Relaxed point defects in In2AlAs3 (Cmc21)

Each is one defect in a periodic cell, named by the atoms that it adds and removes. Nearby atoms may have rearranged, and its site needn't be the most stable one. Unless it was free, the lattice is the bulk crystal's, which may come from another functional.

One interstitial H atom (Al8As24HIn16, charge +1), loosely relaxed in r2SCAN+rVV10:
49
Lattice="0 7.2512 -6.8844 0 7.2512 6.8844 12.5537 0 0" pbc="T T T"
As 12.494 6.204 -4.438
As 4.281 5.982 -4.273
As 8.225 5.996 -4.26
As 10.538 9.627 -4.252
As 1.941 9.609 -3.958
Al 6.26 4.8 -3.465
In 2.016 4.923 -3.493
In 10.448 4.857 -3.457
In 8.305 8.488 -3.459
Al 12.439 8.392 -3.378
In 4.276 8.454 -3.432
As 6.266 4.72 -1.006
As 6.266 11.964 -0.999
As 4.353 1.242 -0.865
As 12.499 8.33 -0.932
As 8.24 1.288 -0.81
As 10.527 4.914 -0.829
As 1.966 4.997 -0.843
As 4.27 8.549 -0.799
As 8.23 8.539 -0.831
As 1.954 12.169 -0.783
As 10.543 12.175 -0.81
In 2.075 2.428 -0.667
In 10.455 2.439 0.005
Al 6.277 2.498 -0.019
In 4.236 6.044 -0.016
In 8.307 6.055 -0.003
Al 12.49 6.078 -0.004
In 2.021 9.659 0.02
Al 6.266 9.73 -0.025
In 10.44 9.681 -0.004
In 4.208 13.257 -0.011
In 8.308 13.296 -0.002
Al 12.527 13.345 -0.007
H 1.805 2.341 1.432
As 6.258 2.576 2.438
As 12.505 6.172 2.445
As 6.279 9.825 2.43
As 4.27 5.964 2.609
As 8.227 5.995 2.626
As 10.523 9.621 2.616
As 1.96 9.621 2.677
Al 6.259 4.806 3.431
Al 12.489 8.42 3.381
In 4.249 8.469 3.364
In 8.306 8.484 3.444
In 2.019 4.95 3.473
In 10.45 4.867 3.452
As 12.456 8.314 5.85

One interstitial H atom (Al8As24HIn16, charge -1), loosely relaxed in r2SCAN+rVV10:
49
Lattice="0 7.2512 -6.8844 0 7.2512 6.8844 12.5537 0 0" pbc="T T T"
As 0.107 6.113 -4.512
As 6.247 9.796 -4.431
As 8.273 5.991 -4.289
As 10.527 9.703 -4.341
As 4.329 6.008 -4.248
As 1.756 9.471 -4.166
Al 6.304 4.807 -3.47
In 10.552 4.964 -3.465
In 4.121 8.534 -3.481
In 8.373 8.495 -3.47
In 2.122 4.841 -3.422
Al 12.046 8.127 -3.257
H 10.705 7.339 -2.666
As 0.034 1.086 -1.009
As 6.318 4.721 -1.002
As 6.309 11.971 -1.008
As 0.117 8.38 -0.9
As 4.302 1.315 -0.791
As 8.27 1.291 -0.832
As 2.007 4.897 -0.784
As 10.628 4.922 -0.837
As 4.352 8.54 -0.835
As 8.306 8.563 -0.828
As 10.608 12.145 -0.838
As 2.047 12.178 -0.846
In 10.524 2.424 -0.069
Al 0.046 13.334 -0.068
Al 6.298 2.486 -0.007
In 4.252 6.043 -0.015
Al 0.037 6.125 0.016
In 8.389 6.057 -0.045
In 10.558 9.638 0.025
In 2.163 9.711 0.027
Al 6.321 9.727 -0.023
In 4.264 13.309 -0.001
In 8.376 13.29 -0.033
In 2.051 2.403 0.106
As 6.265 9.809 2.445
As 0.058 6.188 2.475
As 4.299 5.956 2.623
As 8.261 6.005 2.598
As 2.023 9.609 2.648
As 10.578 9.639 2.658
In 2.075 4.733 3.402
Al 6.296 4.79 3.403
In 10.513 4.913 3.413
Al 0.017 8.436 3.416
In 8.339 8.498 3.417
In 4.229 8.45 3.46

One interstitial H atom (Al8As24HIn16, atomic moments summing to 0.5 μB), loosely relaxed in r2SCAN+rVV10:
49
Lattice="0 7.2512 -6.8844 0 7.2512 6.8844 12.5537 0 0" pbc="T T T"
As 12.499 6.231 -4.452
As 4.291 6 -4.287
As 8.232 6.002 -4.27
As 10.562 9.633 -4.285
As 1.964 9.62 -3.747
Al 6.26 4.813 -3.469
In 2.022 4.911 -3.522
In 10.465 4.879 -3.464
In 8.322 8.508 -3.493
Al 12.449 8.406 -3.352
In 4.283 8.452 -3.377
As 6.262 4.712 -1.008
As 6.254 11.955 -1.01
As 4.331 1.268 -0.915
As 1.959 4.964 -0.895
As 12.457 8.32 -0.912
As 8.221 8.531 -0.857
As 8.226 1.283 -0.805
As 10.534 4.912 -0.833
As 4.291 8.517 -0.755
As 10.542 12.159 -0.826
As 1.959 12.209 -0.746
In 2.017 2.39 -0.379
In 2.015 9.662 -0.056
In 10.471 2.415 -0.043
Al 6.249 2.476 -0.039
In 4.199 6.005 -0.019
In 8.306 6.049 -0.018
Al 12.519 6.062 -0.024
Al 6.271 9.725 -0.023
In 10.41 9.675 0.007
In 4.226 13.314 -0.024
In 8.304 13.284 -0.02
Al 12.503 13.369 -0.02
H 1.912 2.336 1.51
As 6.246 2.572 2.426
As 12.526 6.159 2.422
As 6.286 9.837 2.426
As 4.262 5.964 2.605
As 8.226 6.002 2.615
As 1.953 9.627 2.603
As 10.515 9.633 2.619
Al 12.498 8.417 3.339
In 4.228 8.486 3.34
Al 6.254 4.805 3.416
In 10.46 4.874 3.433
In 2.023 4.955 3.518
In 8.301 8.491 3.451
As 12.436 8.285 5.779
